Relaxed structures from a DFT study of PhSH adsorbed on bare Ru(0001)

They can include metastable forms and reference structures, such as a clean host or a free molecule. Learned potentials proposed many of the starting structures, and made any amorphous part.

A slab (C6H6Ru64S), relaxed in r2SCAN+rVV10 with the first 32 atoms held:
77
Lattice="10.788 0 0 -5.394 9.3427 0 0 0 27" pbc="T T F"
Ru 0 1.557 5
Ru 2.697 1.557 5
Ru 5.394 1.557 5
Ru 8.091 1.557 5
Ru -1.349 3.893 5
Ru 1.349 3.893 5
Ru 4.045 3.893 5
Ru 6.743 3.893 5
Ru -2.697 6.229 5
Ru 0 6.229 5
Ru 2.697 6.229 5
Ru 5.394 6.229 5
Ru -4.045 8.564 5
Ru -1.349 8.564 5
Ru 1.349 8.564 5
Ru 4.045 8.564 5
Ru 1.349 0.779 7.126
Ru 4.045 0.779 7.126
Ru 6.743 0.779 7.126
Ru 9.44 0.779 7.126
Ru 0 3.114 7.126
Ru 2.697 3.114 7.126
Ru 5.394 3.114 7.126
Ru 8.091 3.114 7.126
Ru -1.349 5.45 7.126
Ru 1.349 5.45 7.126
Ru 4.045 5.45 7.126
Ru 6.743 5.45 7.126
Ru -2.697 7.786 7.126
Ru 0 7.786 7.126
Ru 2.697 7.786 7.126
Ru 5.394 7.786 7.126
Ru 0.008 1.555 9.247
Ru -1.344 3.884 9.242
Ru 1.363 3.883 9.241
Ru 5.4 6.203 9.212
Ru -4.021 8.562 9.229
Ru 4.038 8.564 9.228
Ru 5.403 1.545 9.267
Ru 2.708 1.559 9.251
Ru 8.096 1.555 9.252
Ru 4.053 3.886 9.252
Ru 6.75 3.887 9.252
Ru -2.693 6.229 9.252
Ru 0.009 6.221 9.252
Ru 2.709 6.228 9.253
Ru -1.343 8.562 9.255
Ru 1.363 8.561 9.255
Ru 1.356 0.817 11.349
Ru 4.061 0.778 11.295
Ru 6.738 0.777 11.296
Ru 9.442 0.822 11.35
Ru 2.687 3.104 11.292
Ru 5.399 3.069 11.3
Ru 8.11 3.104 11.288
Ru 0.008 3.159 11.297
Ru -1.319 5.435 11.285
Ru 1.323 5.436 11.284
Ru 4.021 5.43 11.347
Ru 6.779 5.432 11.344
Ru -2.64 7.793 11.31
Ru 0.005 7.777 11.29
Ru 2.658 7.786 11.315
Ru 5.401 7.785 11.252
S 0.004 0.297 13.204
C 4.138 7.138 13.336
C 6.628 7.124 13.337
C 5.388 7.858 13.369
C 5.37 4.995 13.483
C 4.126 5.704 13.497
C 6.628 5.688 13.49
H -3.236 7.666 13.576
H 3.221 7.691 13.578
H 5.364 3.952 13.793
H 3.249 5.233 13.927
H 7.494 5.211 13.932
H 0.004 0.783 14.494

A slab (C6H6Ru64S), relaxed in r2SCAN+rVV10 with the first 32 atoms held:
77
Lattice="10.788 0 0 -5.394 9.3427 0 0 0 27" pbc="T T F"
Ru 0 1.557 5
Ru 2.697 1.557 5
Ru 5.394 1.557 5
Ru 8.091 1.557 5
Ru -1.349 3.893 5
Ru 1.349 3.893 5
Ru 4.045 3.893 5
Ru 6.743 3.893 5
Ru -2.697 6.229 5
Ru 0 6.229 5
Ru 2.697 6.229 5
Ru 5.394 6.229 5
Ru -4.045 8.564 5
Ru -1.349 8.564 5
Ru 1.349 8.564 5
Ru 4.045 8.564 5
Ru 1.349 0.779 7.126
Ru 4.045 0.779 7.126
Ru 6.743 0.779 7.126
Ru 9.44 0.779 7.126
Ru 0 3.114 7.126
Ru 2.697 3.114 7.126
Ru 5.394 3.114 7.126
Ru 8.091 3.114 7.126
Ru -1.349 5.45 7.126
Ru 1.349 5.45 7.126
Ru 4.045 5.45 7.126
Ru 6.743 5.45 7.126
Ru -2.697 7.786 7.126
Ru 0 7.786 7.126
Ru 2.697 7.786 7.126
Ru 5.394 7.786 7.126
Ru 5.398 1.55 9.242
Ru 8.106 1.55 9.244
Ru 0.006 1.552 9.246
Ru 2.704 1.554 9.246
Ru -1.336 3.887 9.249
Ru 1.356 3.889 9.221
Ru 4.051 3.889 9.247
Ru 0.007 6.218 9.246
Ru 2.707 6.219 9.246
Ru -4.037 8.543 9.245
Ru -1.338 8.56 9.249
Ru 1.358 8.553 9.237
Ru 4.053 8.562 9.248
Ru 6.752 3.88 9.253
Ru -2.686 6.22 9.259
Ru 5.401 6.221 9.261
Ru 1.36 0.715 11.333
Ru 4.092 0.761 11.284
Ru 6.748 0.774 11.296
Ru 9.401 0.756 11.288
Ru -0.03 3.102 11.329
Ru 2.736 3.105 11.319
Ru 5.428 3.095 11.287
Ru 8.063 3.098 11.288
Ru 6.749 5.437 11.292
Ru -1.37 5.468 11.314
Ru 4.08 5.472 11.311
Ru -2.669 7.761 11.287
Ru -0.011 7.824 11.284
Ru 2.721 7.824 11.285
Ru 5.38 7.754 11.291
Ru 1.359 5.496 11.365
C 0.1 4.768 13.394
C 2.563 4.757 13.409
C 1.321 2.634 13.484
C 0.069 3.324 13.481
C 2.586 3.309 13.464
C 1.335 5.486 13.512
S 1.252 0.871 13.673
H -0.821 5.298 13.655
H 3.487 5.277 13.674
H -0.803 2.841 13.907
H 3.454 2.821 13.895
H 1.338 6.503 13.887
H 2.524 0.731 14.131

A slab (C6H6Ru64S), relaxed in r2SCAN+rVV10 with the first 32 atoms held:
77
Lattice="10.788 0 0 -5.394 9.3427 0 0 0 27" pbc="T T F"
Ru 0 1.557 5
Ru 2.697 1.557 5
Ru 5.394 1.557 5
Ru 8.091 1.557 5
Ru -1.349 3.893 5
Ru 1.349 3.893 5
Ru 4.045 3.893 5
Ru 6.743 3.893 5
Ru -2.697 6.229 5
Ru 0 6.229 5
Ru 2.697 6.229 5
Ru 5.394 6.229 5
Ru -4.045 8.564 5
Ru -1.349 8.564 5
Ru 1.349 8.564 5
Ru 4.045 8.564 5
Ru 1.349 0.779 7.126
Ru 4.045 0.779 7.126
Ru 6.743 0.779 7.126
Ru 9.44 0.779 7.126
Ru 0 3.114 7.126
Ru 2.697 3.114 7.126
Ru 5.394 3.114 7.126
Ru 8.091 3.114 7.126
Ru -1.349 5.45 7.126
Ru 1.349 5.45 7.126
Ru 4.045 5.45 7.126
Ru 6.743 5.45 7.126
Ru -2.697 7.786 7.126
Ru 0 7.786 7.126
Ru 2.697 7.786 7.126
Ru 5.394 7.786 7.126
Ru 2.704 1.548 9.247
Ru 0.005 1.558 9.244
Ru 5.402 1.557 9.25
Ru 8.107 1.553 9.248
Ru 1.352 3.883 9.249
Ru 4.06 3.88 9.242
Ru 6.748 3.882 9.248
Ru -2.689 6.206 9.217
Ru 0.006 6.226 9.249
Ru -4.056 8.569 9.226
Ru -1.322 8.566 9.232
Ru 4.058 8.564 9.25
Ru -1.339 3.888 9.253
Ru 2.706 6.219 9.251
Ru 5.403 6.227 9.252
Ru 1.351 8.562 9.26
Ru -2.697 7.787 11.242
Ru 1.378 0.805 11.346
Ru 6.784 0.786 11.308
Ru 9.429 0.775 11.286
Ru 0.02 3.096 11.29
Ru 5.373 3.103 11.294
Ru 8.098 3.074 11.295
Ru 2.714 3.152 11.3
Ru -1.315 5.431 11.342
Ru 1.379 5.441 11.287
Ru 4.02 5.432 11.28
Ru 6.714 5.422 11.341
Ru 0.07 7.779 11.323
Ru 2.712 7.771 11.289
Ru 5.356 7.786 11.308
Ru 4.007 0.809 11.4
H 5.447 0.067 12.339
S 2.621 0.32 13.313
C -3.992 7.112 13.31
C -2.751 7.845 13.339
C -1.519 7.105 13.379
C -2.768 4.971 13.479
C -1.515 5.67 13.502
C 6.779 5.681 13.493
H 5.875 7.669 13.536
H -0.605 7.638 13.644
H 8.016 3.926 13.784
H -0.652 5.187 13.946
H 5.898 5.215 13.919

A slab (C6H6Ru64S), relaxed in r2SCAN+rVV10 with the first 32 atoms held:
77
Lattice="10.788 0 0 -5.394 9.3427 0 0 0 27" pbc="T T F"
Ru 0 1.557 5
Ru 2.697 1.557 5
Ru 5.394 1.557 5
Ru 8.091 1.557 5
Ru -1.349 3.893 5
Ru 1.349 3.893 5
Ru 4.045 3.893 5
Ru 6.743 3.893 5
Ru -2.697 6.229 5
Ru 0 6.229 5
Ru 2.697 6.229 5
Ru 5.394 6.229 5
Ru -4.045 8.564 5
Ru -1.349 8.564 5
Ru 1.349 8.564 5
Ru 4.045 8.564 5
Ru 1.349 0.779 7.126
Ru 4.045 0.779 7.126
Ru 6.743 0.779 7.126
Ru 9.44 0.779 7.126
Ru 0 3.114 7.126
Ru 2.697 3.114 7.126
Ru 5.394 3.114 7.126
Ru 8.091 3.114 7.126
Ru -1.349 5.45 7.126
Ru 1.349 5.45 7.126
Ru 4.045 5.45 7.126
Ru 6.743 5.45 7.126
Ru -2.697 7.786 7.126
Ru 0 7.786 7.126
Ru 2.697 7.786 7.126
Ru 5.394 7.786 7.126
Ru 8.101 1.548 9.244
Ru 0 1.551 9.248
Ru 2.701 1.556 9.25
Ru -1.346 3.891 9.249
Ru 1.352 3.896 9.242
Ru 6.749 3.87 9.225
Ru -2.675 6.237 9.233
Ru 2.701 6.225 9.248
Ru 5.385 6.237 9.217
Ru -4.037 8.558 9.247
Ru 1.363 8.566 9.248
Ru 5.405 1.55 9.252
Ru 4.056 3.887 9.252
Ru 0.009 6.225 9.251
Ru -1.343 8.555 9.26
Ru 4.055 8.56 9.254
Ru 6.747 5.442 11.237
Ru 1.362 0.806 11.288
Ru 4.043 0.792 11.292
Ru 6.743 0.764 11.287
Ru 9.438 0.802 11.291
Ru 0.039 3.1 11.298
Ru 2.67 3.092 11.283
Ru 5.378 3.066 11.304
Ru 8.126 3.119 11.348
Ru 1.332 5.431 11.289
Ru 4.015 5.426 11.342
Ru -2.665 7.844 11.326
Ru 0.033 7.807 11.309
Ru 2.671 7.799 11.297
Ru 5.401 7.816 11.348
Ru -1.335 5.391 11.401
H -1.27 7.027 12.337
S -2.474 4.452 13.311
C 5.496 4.685 13.313
C 6.756 5.385 13.335
C 6.738 6.823 13.384
H 5.511 3.609 13.54
C 4.252 5.391 13.495
C 4.266 6.823 13.482
C 5.502 7.548 13.512
H -3.128 7.342 13.651
H 3.36 7.346 13.784
H 3.405 4.868 13.923
H 5.521 8.541 13.947

A slab (C6H6Ru64S), relaxed in rev-vdW-DF2 with the first 32 atoms held:
77
Lattice="10.8452 0 0 -5.4226 9.3922 0 0 0 27.1431" pbc="T T F"
Ru 0 1.565 5.026
Ru 2.711 1.565 5.026
Ru 5.423 1.565 5.026
Ru 8.134 1.565 5.026
Ru -1.356 3.914 5.026
Ru 1.356 3.914 5.026
Ru 4.066 3.914 5.026
Ru 6.779 3.914 5.026
Ru -2.711 6.262 5.026
Ru 0 6.262 5.026
Ru 2.711 6.262 5.026
Ru 5.423 6.262 5.026
Ru -4.066 8.609 5.026
Ru -1.356 8.609 5.026
Ru 1.356 8.609 5.026
Ru 4.066 8.609 5.026
Ru 1.356 0.783 7.164
Ru 4.066 0.783 7.164
Ru 6.779 0.783 7.164
Ru 9.49 0.783 7.164
Ru 0 3.131 7.164
Ru 2.711 3.131 7.164
Ru 5.423 3.131 7.164
Ru 8.134 3.131 7.164
Ru -1.356 5.479 7.164
Ru 1.356 5.479 7.164
Ru 4.066 5.479 7.164
Ru 6.779 5.479 7.164
Ru -2.711 7.827 7.164
Ru 0 7.827 7.164
Ru 2.711 7.827 7.164
Ru 5.423 7.827 7.164
Ru 0.007 1.565 9.295
Ru 2.721 1.567 9.3
Ru 5.431 1.553 9.315
Ru 8.138 1.564 9.3
Ru -1.351 3.904 9.29
Ru 1.369 3.903 9.288
Ru 4.074 3.906 9.3
Ru 6.785 3.907 9.299
Ru 5.428 6.237 9.259
Ru -2.708 6.261 9.299
Ru 0.009 6.255 9.299
Ru 2.722 6.261 9.3
Ru -4.045 8.607 9.278
Ru -1.351 8.607 9.303
Ru 1.369 8.606 9.302
Ru 4.059 8.609 9.277
Ru 8.152 3.122 11.35
Ru -1.327 5.463 11.346
Ru 1.33 5.465 11.345
Ru 5.429 7.826 11.312
Ru 1.365 0.82 11.407
Ru 4.081 0.782 11.356
Ru 6.774 0.781 11.357
Ru 9.489 0.826 11.407
Ru 2.701 3.12 11.354
Ru 5.426 3.086 11.36
Ru 0.007 3.176 11.359
Ru 4.042 5.458 11.408
Ru 6.812 5.463 11.398
Ru -2.657 7.834 11.37
Ru 0.005 7.817 11.351
Ru 2.675 7.827 11.376
S 0.002 0.306 13.278
C 4.148 7.193 13.409
C 6.649 7.165 13.41
C 5.408 7.905 13.433
C 5.374 5.034 13.552
C 6.641 5.723 13.55
C 4.13 5.753 13.567
H -3.266 7.705 13.661
H 3.231 7.753 13.664
H 5.363 3.986 13.87
H 7.508 5.238 14.004
H 3.245 5.284 14
H -0.006 0.793 14.585

A slab (C6H6Ru64S), relaxed in vdW-DF2 with the first 32 atoms held:
77
Lattice="11.1785 0 0 -5.5893 9.6809 0 0 0 27.9774" pbc="T T F"
Ru 0 1.613 5.181
Ru 2.795 1.613 5.181
Ru 5.589 1.613 5.181
Ru 8.384 1.613 5.181
Ru -1.398 4.034 5.181
Ru 1.398 4.034 5.181
Ru 4.191 4.034 5.181
Ru 6.987 4.034 5.181
Ru -2.795 6.455 5.181
Ru 0 6.455 5.181
Ru 2.795 6.455 5.181
Ru 5.589 6.455 5.181
Ru -4.191 8.874 5.181
Ru -1.398 8.874 5.181
Ru 1.398 8.874 5.181
Ru 4.191 8.874 5.181
Ru 1.398 0.807 7.384
Ru 4.191 0.807 7.384
Ru 6.987 0.807 7.384
Ru 9.782 0.807 7.384
Ru 0 3.227 7.384
Ru 2.795 3.227 7.384
Ru 5.589 3.227 7.384
Ru 8.384 3.227 7.384
Ru -1.398 5.647 7.384
Ru 1.398 5.647 7.384
Ru 4.191 5.647 7.384
Ru 6.987 5.647 7.384
Ru -2.795 8.068 7.384
Ru 0 8.068 7.384
Ru 2.795 8.068 7.384
Ru 5.589 8.068 7.384
Ru 0.003 1.604 9.577
Ru 2.806 1.616 9.579
Ru 5.599 1.605 9.591
Ru 8.4 1.611 9.587
Ru -1.395 4.023 9.569
Ru 1.405 4.025 9.571
Ru 4.204 4.04 9.587
Ru 6.997 4.032 9.589
Ru -2.797 6.441 9.585
Ru 0.003 6.444 9.578
Ru 2.804 6.448 9.58
Ru 5.596 6.447 9.583
Ru -4.183 8.876 9.565
Ru -1.387 8.868 9.581
Ru 1.408 8.874 9.575
Ru 4.2 8.868 9.569
Ru 4.194 0.803 11.699
Ru 6.986 0.803 11.693
Ru 1.449 0.855 11.68
Ru 0.009 3.238 11.701
Ru 2.783 3.208 11.692
Ru 5.6 3.172 11.688
Ru 8.411 3.222 11.7
Ru -1.375 5.627 11.694
Ru 1.355 5.619 11.686
Ru -2.749 8.096 11.674
Ru 0.008 8.059 11.692
Ru 2.724 8.054 11.676
Ru 9.777 0.795 11.797
Ru 4.162 5.631 11.776
Ru 7.019 5.621 11.797
Ru 5.646 8.08 11.762
C 4.09 7.022 13.997
C 6.475 7.726 14.007
C 5.087 8.071 13.957
C 4.487 5.653 14.092
C 6.876 6.329 14.113
S 10.204 0.157 14.19
C 5.891 5.319 14.154
H 3.06 7.28 14.215
H -3.979 8.484 14.276
H 6.17 4.313 14.437
H 3.765 4.925 14.438
H -3.296 6.113 14.446
H 3.418 9.588 14.792

A slab (C6H6Ru64S), relaxed in rev-vdW-DF2 with the first 32 atoms held:
77
Lattice="10.8452 0 0 -5.4226 9.3922 0 0 0 27.1431" pbc="T T F"
Ru 0 1.565 5.026
Ru 2.711 1.565 5.026
Ru 5.423 1.565 5.026
Ru 8.134 1.565 5.026
Ru -1.356 3.914 5.026
Ru 1.356 3.914 5.026
Ru 4.066 3.914 5.026
Ru 6.779 3.914 5.026
Ru -2.711 6.262 5.026
Ru 0 6.262 5.026
Ru 2.711 6.262 5.026
Ru 5.423 6.262 5.026
Ru -4.066 8.609 5.026
Ru -1.356 8.609 5.026
Ru 1.356 8.609 5.026
Ru 4.066 8.609 5.026
Ru 1.356 0.783 7.164
Ru 4.066 0.783 7.164
Ru 6.779 0.783 7.164
Ru 9.49 0.783 7.164
Ru 0 3.131 7.164
Ru 2.711 3.131 7.164
Ru 5.423 3.131 7.164
Ru 8.134 3.131 7.164
Ru -1.356 5.479 7.164
Ru 1.356 5.479 7.164
Ru 4.066 5.479 7.164
Ru 6.779 5.479 7.164
Ru -2.711 7.827 7.164
Ru 0 7.827 7.164
Ru 2.711 7.827 7.164
Ru 5.423 7.827 7.164
Ru 0.004 1.567 9.291
Ru 2.718 1.558 9.294
Ru 5.429 1.566 9.298
Ru 8.149 1.562 9.297
Ru -1.347 3.909 9.301
Ru 1.359 3.904 9.296
Ru 4.081 3.901 9.289
Ru 6.783 3.904 9.296
Ru -2.705 6.24 9.265
Ru 0.005 6.258 9.296
Ru 2.719 6.253 9.298
Ru 5.431 6.261 9.3
Ru -4.078 8.615 9.274
Ru -1.331 8.612 9.281
Ru 1.358 8.607 9.307
Ru 4.079 8.609 9.297
Ru 9.481 0.779 11.348
Ru 1.384 5.47 11.348
Ru 4.04 5.461 11.341
Ru -2.712 7.83 11.302
Ru 1.383 0.811 11.403
Ru 6.817 0.792 11.368
Ru 0.019 3.116 11.352
Ru 5.401 3.122 11.356
Ru 8.138 3.09 11.355
Ru 2.727 3.17 11.361
Ru -1.326 5.463 11.4
Ru 6.749 5.452 11.404
Ru 0.067 7.821 11.381
Ru 2.727 7.812 11.351
Ru 5.387 7.829 11.371
Ru 4.028 0.812 11.456
H 5.474 0.064 12.41
S 2.635 0.343 13.383
C -4.034 7.187 13.381
C -1.552 7.153 13.448
C -2.78 7.907 13.404
C -2.828 5.025 13.554
C -1.561 5.712 13.564
C 6.781 5.751 13.564
H 5.891 7.757 13.618
H -0.627 7.681 13.721
H 8.002 3.975 13.869
H -0.701 5.22 14.023
H 5.888 5.291 13.991

A slab (C6H6Ru64S), relaxed in vdW-DF2 with the first 32 atoms held:
77
Lattice="11.1785 0 0 -5.5893 9.6809 0 0 0 27.9774" pbc="T T F"
Ru 0 1.613 5.181
Ru 2.795 1.613 5.181
Ru 5.589 1.613 5.181
Ru 8.384 1.613 5.181
Ru -1.398 4.034 5.181
Ru 1.398 4.034 5.181
Ru 4.191 4.034 5.181
Ru 6.987 4.034 5.181
Ru -2.795 6.455 5.181
Ru 0 6.455 5.181
Ru 2.795 6.455 5.181
Ru 5.589 6.455 5.181
Ru -4.191 8.874 5.181
Ru -1.398 8.874 5.181
Ru 1.398 8.874 5.181
Ru 4.191 8.874 5.181
Ru 1.398 0.807 7.384
Ru 4.191 0.807 7.384
Ru 6.987 0.807 7.384
Ru 9.782 0.807 7.384
Ru 0 3.227 7.384
Ru 2.795 3.227 7.384
Ru 5.589 3.227 7.384
Ru 8.384 3.227 7.384
Ru -1.398 5.647 7.384
Ru 1.398 5.647 7.384
Ru 4.191 5.647 7.384
Ru 6.987 5.647 7.384
Ru -2.795 8.068 7.384
Ru 0 8.068 7.384
Ru 2.795 8.068 7.384
Ru 5.589 8.068 7.384
Ru 0.004 1.615 9.579
Ru 2.801 1.606 9.582
Ru 5.593 1.612 9.589
Ru 8.399 1.611 9.575
Ru -1.388 4.036 9.595
Ru 1.4 4.023 9.582
Ru 4.204 4.02 9.572
Ru 6.99 4.029 9.589
Ru -2.789 6.428 9.56
Ru 0 6.445 9.586
Ru 2.801 6.446 9.577
Ru 5.601 6.448 9.589
Ru -4.201 8.879 9.562
Ru -1.374 8.876 9.57
Ru 1.399 8.872 9.586
Ru 4.204 8.874 9.576
Ru -2.797 8.065 11.644
Ru 7.035 0.818 11.716
Ru 9.767 0.801 11.691
Ru 0.018 3.214 11.698
Ru 5.568 3.224 11.702
Ru 8.388 3.175 11.689
Ru 2.813 3.272 11.706
Ru 1.424 5.641 11.693
Ru 4.162 5.63 11.684
Ru 2.813 8.049 11.691
Ru 0.087 8.059 11.708
Ru 5.533 8.078 11.69
Ru 1.423 0.832 11.756
Ru 4.143 0.842 11.816
Ru -1.365 5.626 11.766
Ru 6.952 5.616 11.758
H 5.647 0.054 12.724
S 2.696 0.334 13.832
C -4.115 7.436 13.945
C -2.877 8.167 13.877
C -1.649 7.432 14.003
C -1.649 6.004 14.141
C 7.055 6.011 14.116
H 6.139 7.988 14.103
C -2.89 5.305 14.193
H -0.729 7.973 14.187
H 6.142 5.528 14.438
H 8.282 4.256 14.46
H -0.748 5.513 14.483
